Relaxed structures: amorphous Sn53Zn23In18Ga6 oxide

A learned potential made each cell by melting and quenching, and DFT then relaxed it at 0 K.

A cell of the glass, with its volume free (Ga2In6O61Sn20Zn9), relaxed in r2SCAN+rVV10:
98
Lattice="10.7468 0 0 0 10.7468 0 0 0 10.7468" pbc="T T T"
O 3.375 1.48 0.037
O 6.011 8.694 0.234
Zn 1.54 6.385 0.372
O 5.25 5.728 0.727
O 8.714 9.285 0.675
In 4.12 3.895 0.797
O 8.976 4.436 0.839
O 10.467 7.156 0.783
O 0.919 10.391 0.755
Sn 5.143 0.785 1.066
O 2.91 7.864 1.131
Zn 7.687 2.902 1.182
O 0.395 2.522 1.438
O 5.795 2.702 1.365
O 2.548 5.08 1.453
O 7.602 6.769 1.585
Sn 1.955 1.105 1.716
Ga 7.061 8.75 1.75
In 10.592 9.04 1.974
O 6.718 0.061 2.138
O 3.636 10.609 2.09
Sn 9.372 5.94 2.16
O 3.386 2.569 2.358
Zn 5.815 6.228 2.559
O 5.311 8.071 2.799
Sn 3.29 8.67 2.945
O 8.475 2.424 3.004
O 0.127 4.809 2.978
O 9.768 10.688 2.958
Ga 1.969 5.23 3.134
Sn 10.41 2.845 3.358
O 10.119 7.405 3.352
O 1.417 9.457 3.43
O 7.814 8.944 3.496
Sn 7.951 0.473 3.72
O 1.147 1.482 3.653
O 2.525 6.876 3.837
O 5.335 4.917 3.865
O 8.233 5.57 3.975
Sn 4.249 3.122 4.062
O 2.631 4.251 4.59
Zn 5.933 8.948 4.56
O 6.152 2.63 4.667
O 4.053 9.318 4.694
Sn 0.148 10.556 4.669
Sn 8.765 7.576 4.802
Sn 6.949 4.46 5.075
O 9.245 0.886 5.303
O 3.715 1.672 5.328
O 0.041 3.381 5.3
O 6.716 10.667 5.267
Zn 1.774 2.439 5.732
O 6.961 7.744 5.65
O 9.813 9.071 5.717
In 2.603 6.381 5.813
O 1.267 0.479 6.139
In 3.06 10.272 6.154
In 5.662 1.349 6.382
O 8.232 3.604 6.358
O 9.031 6.416 6.521
Sn 9.963 4.619 6.667
O 6.324 5.477 6.709
O 2.552 8.252 6.754
In 8.503 10.294 6.897
O 0.993 5.502 6.997
O 3.624 5.29 7.197
O 2.239 2.891 7.599
O 5.784 3.001 7.567
Sn 7.154 7.127 7.571
O 4.241 0.416 7.724
O 7.447 1.061 7.76
O 7.064 9.084 7.967
Sn 5.222 4.747 8.29
Sn 7.744 2.886 8.384
O 9.621 3.722 8.473
Sn 2.15 4.748 8.513
O 1.79 10.404 8.625
Sn 2.214 8.44 8.687
Sn 2.74 1.425 8.859
O 5.611 6.654 8.924
Zn 5.592 9.911 8.939
O 0.41 7.814 8.992
O 9.376 10.053 8.98
O 8.309 6.755 9.236
O 3.974 8.968 9.408
O 3.784 3.924 9.505
O 6.819 4.244 9.536
O 2.781 6.589 9.511
Zn 0.215 0.102 9.715
O 0.867 1.897 9.652
Sn 9.483 8.171 9.888
O 0.85 4.79 10.014
O 6.151 0.587 10.13
Zn 8.037 0.148 10.266
O 8.623 2.085 10.313
Sn 10.369 3.273 10.414
Zn 7.215 5.796 10.619
Sn 4.5 7.438 10.605

A cell of the glass, with its volume free (Ga3In7O63Sn20Zn8), relaxed in r2SCAN+rVV10:
101
Lattice="10.769 0 0 0 10.769 0 0 0 10.769" pbc="T T T"
Sn 10.172 3.103 0.24
In 6.752 3.164 0.33
Zn 8.385 0.287 0.445
Sn 2.749 1.191 0.565
Sn 8.787 5.823 0.599
Sn 5.079 6.091 0.632
O 1.05 7.775 0.568
O 10.62 4.965 0.716
O 7.976 7.639 0.704
Sn 5.52 9.81 0.922
O 10.278 0.165 0.999
O 8.627 2.303 1.218
O 0.95 2.345 1.285
O 5.178 7.937 1.317
O 6.915 5.276 1.417
O 7.3 10.121 1.753
Zn 0.755 6.457 1.884
O 2.063 10.568 1.912
O 3.451 2.442 1.982
O 2.12 5.138 2.271
O 6.282 2.956 2.504
O 9.299 6.356 2.521
O 4.657 10.529 2.592
O 4.617 5.527 2.713
In 7.988 8.288 2.697
Sn 0.239 0.168 2.869
Sn 1.852 3.299 2.864
O 2.809 7.82 2.933
Zn 4.937 1.67 3.043
O 9.985 9.065 2.972
Zn 8.104 2.38 3.111
Ga 3.199 9.536 3.242
Sn 6.348 4.946 3.454
O 9.319 0.977 3.629
O 10.719 3.808 3.743
Sn 2.977 6.108 3.858
O 0.733 6.508 4.019
O 6.847 6.925 3.983
O 1.243 1.677 4.101
O 8.091 4.168 4.234
O 1.451 9.846 4.217
Sn 9.696 5.478 4.308
Sn 0.138 8.35 4.635
O 2.622 4.059 4.697
O 6.84 1.476 4.827
O 4.054 1.563 4.833
O 7.049 9.564 5.028
O 9.213 7.261 5.148
O 3.938 9.725 5.092
Sn 8.483 0.314 5.335
Zn 2.387 0.518 5.308
O 5.536 4.277 5.306
Sn 0.352 2.969 5.545
O 9.966 9.852 5.674
O 3.073 6.602 5.787
Sn 5.461 0.212 5.879
Zn 7.101 3.17 5.915
Sn 7.32 7.68 5.88
Sn 3.921 3.185 6.08
O 9.554 1.975 6.194
O 10.493 4.833 6.287
O 0.894 7.944 6.463
In 2.941 8.676 6.663
O 7.57 5.808 6.761
Zn 1.463 6.021 6.804
O 5.514 7.599 6.826
O 1.849 2.605 6.851
O 2.057 10.653 7.075
O 7.583 0.407 7.162
O 5.147 1.91 7.152
In 5.671 5.611 7.541
O 4.001 4.482 7.619
O 8.215 8.422 7.571
In 10.203 9.145 7.606
O 4.913 10.112 7.617
O 7.816 3.373 7.676
In 9.086 4.998 8.048
Sn 8.719 1.662 8.232
O 10.311 0.378 8.265
Sn 1.372 1.237 8.385
Ga 5.131 8.449 8.52
O 3.359 7.984 8.6
O 1.471 5.612 8.684
Zn 5.579 0.776 8.856
O 0.766 8.511 8.983
O 10.433 2.726 9.06
O 9.176 6.559 9.42
O 6.047 6.783 9.39
In 3.066 4.384 9.49
Sn 7.821 8.098 9.525
O 2.551 2.402 9.639
Ga 1.947 7.178 9.664
O 7.318 1.421 9.801
O 6.233 9.399 9.766
O 9.126 9.575 9.921
O 1.695 0.055 10.025
O 8.434 4.177 10.183
O 5.08 4.233 10.441
O 3.227 6.123 10.635
O 4.616 0.587 10.685
Sn 0.275 9.473 10.655

A cell of the glass, with its volume free (Ga2In8O64Sn20Zn9), relaxed in r2SCAN+rVV10:
103
Lattice="10.8863 0 0 0 10.8863 0 0 0 10.8863" pbc="T T T"
O 8.426 2.92 0.059
O 9.822 5.656 0.14
O 2.534 1.862 0.241
O 7.877 8.147 0.198
O 6.877 5.66 0.465
In 9.134 0.936 0.64
O 5.125 8.095 0.815
Sn 0.605 8.833 0.759
O 5.432 10.7 0.834
O 0.081 10.809 0.826
O 0.293 3.393 1.247
Sn 6.874 3.736 1.225
In 1.262 5.463 1.338
Sn 8.482 6.57 1.432
Sn 6.652 9.22 1.518
O 3.02 4.043 1.799
Ga 2.06 2.474 1.974
O 10.101 7.822 1.985
O 6.552 1.975 2.211
O 8.263 10.297 2.185
Zn 4.909 0.926 2.323
O 8.457 4.609 2.285
O 2.75 6.511 2.434
O 1.709 9.24 2.418
O 9.169 1.76 2.601
O 7.329 7.728 2.726
O 3.146 1.181 2.829
Sn 10.15 3.439 3.02
O 5.804 4.485 3.037
O 0.075 5.299 3.131
O 0.864 2.125 3.348
Sn 3.932 5.091 3.364
Zn 9.526 9.148 3.354
Sn 7.63 0.877 3.563
O 5.94 10.51 3.611
Sn 2.676 8.026 3.716
Sn 1.654 0.258 3.807
Zn 9.69 6.222 4.274
O 4.414 6.98 4.329
Zn 6.449 7.126 4.298
O 10.855 10.24 4.298
O 3.079 9.834 4.457
O 2.677 4.369 4.682
O 7.844 5.851 4.654
O 9.269 3.453 4.808
Sn 7.114 4.055 4.84
O 6.878 2.073 5.05
O 9.259 8.098 5.023
O 1.559 7.304 5.208
O 8.509 10.868 5.162
In 4.753 10.675 5.379
O 1.372 0.966 5.758
O 5.405 4.522 5.821
O 4.142 1.627 6.013
O 10.587 5.611 5.999
Zn 7.749 9.097 6.049
Sn 1.775 5.433 6.082
Sn 10.387 0.137 6.168
O 6.439 7.615 6.206
Zn 4.541 7.127 6.408
In 10.686 7.806 6.496
Sn 9.863 3.817 6.755
O 3.925 9.099 6.783
O 6.267 10.36 6.779
In 7.582 1.118 6.92
O 1.137 3.631 6.902
O 7.841 4.264 6.863
O 9.618 1.813 7.037
Sn 2.553 2.189 6.961
O 0.519 9.604 7.148
O 3.344 5.894 7.23
Zn 7.526 6.274 7.226
Zn 2.357 9.916 7.453
O 8.809 10.112 7.529
Sn 5.591 3.896 7.688
O 0.989 6.819 8.007
O 9.045 7.311 8.057
Ga 5.236 9.346 8.116
O 2.033 0.788 8.316
O 6.514 2.224 8.287
O 3.757 3.267 8.314
O 6.129 5.632 8.526
O 9.934 4.637 8.631
O 6.62 8.358 8.897
In 2.684 6.498 9.199
O 4.164 7.972 9.194
O 4.632 10.712 9.185
Sn 8.439 9.12 9.27
Sn 10.459 6.606 9.379
O 10.552 1.722 9.838
O 10.282 8.625 9.943
In 5.991 1.11 10.032
O 1.429 4.568 10.131
Sn 1.316 0.645 10.167
Sn 5.662 6.831 10.151
O 7.843 10.867 10.171
Sn 10.295 3.646 10.323
In 3.448 3.64 10.422
O 2.086 9.698 10.421
O 4.059 5.61 10.472
Zn 4.013 9.492 10.693
O 1.251 7.072 10.83
O 5.443 2.975 10.855

A cell of the glass, with its volume free (Ga2In6O61Sn20Zn9), relaxed in r2SCAN+rVV10:
98
Lattice="10.6461 0 0 0 10.6461 0 0 0 10.6461" pbc="T T T"
Sn 0.625 0.537 0.086
O 9.044 6.963 0.088
O 1.747 2.229 0.278
In 8.728 3.293 0.329
O 1.414 7.072 0.267
O 10.626 4.592 0.431
O 4.695 1.425 0.703
Zn 5.395 3.503 0.683
Sn 8.498 8.82 0.761
Sn 1.929 4.057 1.206
O 6.742 7.722 1.156
In 2.853 8.444 1.228
O 7.109 4.552 1.261
O 4.79 9.472 1.34
Sn 10.477 6.465 1.381
O 3.847 4.098 1.732
O 10.085 8.348 2.047
O 7.761 10.003 2.199
O 10.44 0.437 2.26
O 9.222 2.897 2.325
Sn 4.986 0.62 2.509
O 1.277 5.632 2.575
Sn 8.469 1.097 2.664
O 3.77 7.262 2.7
Sn 5.561 8.125 2.797
O 2.021 9.782 2.763
O 6.559 1.921 2.916
O 1.241 3.112 2.872
Zn 7.032 5.144 3.042
O 9.298 5.869 2.951
Zn 1.672 1.195 3.275
O 3.566 1.556 3.526
Zn 3.778 3.473 3.536
Sn 10.274 4.199 3.635
Sn 0.233 9.396 3.622
O 5.537 9.826 3.835
O 6.624 6.865 3.87
In 2.379 6.672 4.117
O 5.43 4.357 4.231
Zn 8.448 7.288 4.204
O 8.202 4.158 4.406
O 8.211 0.999 4.694
O 9.211 8.944 4.715
O 0.967 7.94 4.817
O 2.868 4.682 4.865
Sn 6.729 2.922 5.004
O 0.588 0.342 5.065
O 0.197 2.913 5.151
Zn 6.649 10.33 5.388
O 0.088 5.344 5.51
O 3.863 7.196 5.512
O 5.704 1.378 5.584
Sn 9.61 1.617 5.913
Sn 4.66 5.373 5.989
Sn 1.536 4.084 6.312
Zn 8.837 4.869 6.255
O 8.299 6.695 6.319
In 10.17 7.865 6.456
O 6.06 8.907 6.49
O 6.02 4.033 6.643
O 3.369 10.227 6.564
Zn 4.243 1.39 6.709
O 2.401 2.18 6.685
O 8.36 3.01 6.688
Sn 1.504 0.246 6.95
Sn 4.2 8.491 7.152
O 3.26 4.745 7.415
Ga 7.241 7.826 7.425
O 0.883 9.11 7.482
O 8.624 9.105 7.524
O 10.109 0.788 7.558
O 5.241 6.623 7.568
O 7.023 1.035 8.105
O 0.753 3.672 8.119
O 0.025 6.755 8.256
In 6.861 3.285 8.367
O 2.853 7.514 8.366
O 4.386 2.053 8.599
Sn 8.651 0.014 8.789
O 1.64 0.873 8.859
Sn 2.445 2.71 8.945
O 4.815 9.659 9.022
Zn 10.373 5.056 9.062
Sn 3.938 5.875 9.111
O 8.447 4.513 9.22
O 6.909 7.61 9.216
Sn 1.075 8.165 9.234
O 5.533 4.703 9.6
Sn 5.639 0.783 9.675
O 2.663 4.498 9.958
O 9.968 9.534 10.044
O 7.241 10.037 10.227
O 9.49 1.413 10.257
O 6.842 2.404 10.31
In 7.179 5.928 10.347
Ga 5.611 8.518 10.296
O 1.889 9.628 10.482
O 4.318 7.185 10.598

A cell of the glass, with its volume free (Ga3In7O63Sn20Zn8), relaxed in r2SCAN+rVV10:
101
Lattice="10.8201 0 0 0 10.8201 0 0 0 10.8201" pbc="T T T"
In 1.272 8.774 0.047
O 8.94 3.591 0.197
O 4.088 4.558 0.2
O 2.97 7.416 0.179
O 6.399 2.16 0.393
In 8.398 7.836 0.397
Sn 4.838 8.497 0.426
Sn 1.951 1.005 0.62
Sn 6.933 0.238 0.829
O 8.948 0.334 1.232
O 6.839 9.009 1.221
O 0.418 2.134 1.357
Sn 5.191 3.43 1.439
O 3.649 1.739 1.476
Sn 3.289 6.03 1.626
O 5.174 6.927 1.71
O 1.104 10.402 1.812
O 6.814 4.523 1.923
O 1.44 5.169 1.882
O 0.805 7.964 2.025
Zn 8.507 3.714 2.063
O 8.787 6.764 2.133
O 3.947 9.371 2.063
Sn 10.671 6.238 2.562
O 6.06 0.283 2.712
O 3.971 4.564 2.721
In 10.222 0.608 2.89
Zn 1.133 3.402 2.853
O 10.09 4.3 3.086
In 6.801 6.16 3.091
Sn 2.197 9.124 3.148
Zn 5.549 9.214 3.242
Ga 4.084 1.224 3.283
O 8.495 2.047 3.258
O 5.431 2.711 3.371
O 2.87 7.185 3.525
O 2.7 0.103 3.889
O 2.787 2.687 3.974
O 6.841 7.925 4.174
Sn 6.816 1.491 4.276
O 0.241 1.9 4.319
O 9.919 9.925 4.315
O 10.75 6.669 4.479
Zn 8.261 9.082 4.507
O 5.266 5.783 4.633
Sn 3.996 4.161 4.669
In 9.476 3.206 4.895
O 7.944 5.174 4.996
O 4.638 9.131 5.024
O 4.922 1.047 5.106
O 1.468 8.896 5.174
Sn 1.84 6.885 5.264
O 7.325 10.608 5.269
In 2.002 1.409 5.387
O 2.251 4.917 5.464
O 7.616 2.606 5.758
Sn 5.278 7.383 5.801
Zn 9.496 6.045 5.868
Ga 10.735 9.965 6.003
O 4.928 3.56 6.281
Sn 5.559 10.423 6.348
Sn 6.741 4.313 6.416
O 10.173 4.231 6.531
O 3.399 7.347 6.658
O 0.692 6.54 6.881
O 1.462 10.793 6.881
O 9.857 0.659 7.044
O 6.441 8.606 6.992
O 1.659 2.628 7.088
O 6.016 6.029 7.238
O 9.796 8.859 7.169
Zn 2.545 9.11 7.184
Sn 1.145 4.587 7.374
O 3.99 10.332 7.633
O 8.758 6.433 7.731
O 6.562 0.596 7.796
In 8.368 10.361 8.033
Sn 0.595 1.328 8.216
O 7.438 3.705 8.326
Sn 10.544 7.413 8.422
O 2.725 5.051 8.47
Sn 6.928 7.268 8.546
O 1.617 8.236 8.743
Zn 3.268 6.862 8.869
Ga 6.734 2.091 9.029
O 4.896 2.3 8.986
O 10.289 2.785 9.03
O 0.005 5.424 9.101
Sn 4.062 0.525 9.306
Sn 8.994 4.647 9.266
Zn 3.546 3.642 9.396
O 5.089 7.606 9.434
O 7.856 8.842 9.381
O 2.406 1.855 9.592
O 8.086 0.947 9.749
O 0.237 0.354 9.997
O 7.746 6.117 10.082
O 10.267 7.973 10.339
O 5.41 10.392 10.45
O 2.81 10.221 10.469
Sn 9.711 1.76 10.717

A cell of the glass, with its volume free (Ga2In6O61Sn20Zn9), relaxed in r2SCAN+rVV10:
98
Lattice="10.7666 0 0 0 10.7666 0 0 0 10.7666" pbc="T T T"
O 3.337 5.495 0.193
O 10.409 8.733 0.225
In 4.436 3.732 0.385
In 4.814 8.971 0.388
O 0.078 5.729 0.46
Sn 6.866 5.85 0.45
Sn 2.672 1.193 0.839
O 2.866 8.356 0.795
O 7.256 1.375 0.906
Sn 9.578 7.174 1.202
O 0.774 1.755 1.299
Zn 1.892 5.865 1.348
O 5.826 7.321 1.278
O 6.003 4.346 1.665
Sn 7.862 10.372 1.732
O 3.648 2.606 1.982
O 5.88 9.919 2
O 8.099 5.96 2.075
O 3.378 10.682 2.177
In 7.375 2.65 2.483
O 9.326 3.596 2.473
O 8.501 8.542 2.514
In 2.147 9.01 2.685
Sn 0.373 2.93 2.814
O 1.624 4.435 2.858
O 2.165 6.971 2.931
O 8.849 0.755 3.032
Zn 6.536 8.047 3.042
O 10.306 6.587 3.092
Zn 5.731 5.199 3.499
O 0.198 9.378 3.453
Ga 4.061 2.644 3.746
Sn 4.905 10.671 3.724
O 5.802 1.776 3.753
Sn 8.855 5.117 3.805
O 3.743 9.068 4.13
O 7.261 3.964 4.228
Ga 9.703 8.057 4.176
O 0.584 1.641 4.281
Sn 1.223 5.909 4.288
O 5.621 6.909 4.31
O 4.307 4.291 4.407
O 6.568 9.718 4.395
Sn 10.054 0.107 4.586
O 3.394 1.167 4.635
O 10.537 4.53 4.84
O 8.5 6.675 5.068
O 9.064 9.27 5.441
Sn 4.271 7.755 5.526
O 2.744 6.282 5.575
O 0.231 7.271 5.619
O 8.615 0.966 5.826
Zn 6.62 2.419 5.811
O 2.18 3.439 5.896
Sn 1.859 1.394 6.003
O 0.826 10.415 5.97
Sn 3.765 4.639 6.325
Sn 7.321 10.083 6.265
O 5.678 0.601 6.378
Zn 0.385 3.934 6.668
O 5.687 8.8 6.791
O 3.189 9.05 6.785
O 0.23 2.082 7.047
O 5.332 3.529 6.979
Sn 9.286 6.692 6.961
O 4.698 6.402 7.068
In 1.172 8.614 7.057
O 7.942 2.958 7.326
O 3.105 1.102 7.572
O 7.509 5.76 7.566
Sn 4.443 10.366 7.681
Sn 9.238 1.461 7.809
O 10.271 5.154 7.817
O 7.912 8.343 7.76
Sn 6.258 7.24 8.094
O 7.636 0.202 8.207
O 3.068 4.598 8.232
O 10.297 7.952 8.159
Zn 3.826 2.631 8.521
Sn 6.743 4.014 8.491
O 1.994 7.579 8.822
O 10.178 10.63 8.778
Sn 3.482 6.336 9.168
O 4.809 7.937 9.284
Sn 9.068 9.05 9.378
O 9.89 2.479 9.521
O 5.652 5.544 9.483
O 5.622 2.697 9.582
O 4.896 10.59 9.625
In 9.942 4.524 9.799
Zn 6.606 0.846 9.862
Zn 0.263 1.08 10.115
O 2.938 2.582 10.232
O 7.895 4.386 10.181
O 8.324 7.095 10.322
Zn 1.508 8.805 10.274
O 1.8 10.732 10.308
O 7.672 9.777 10.609
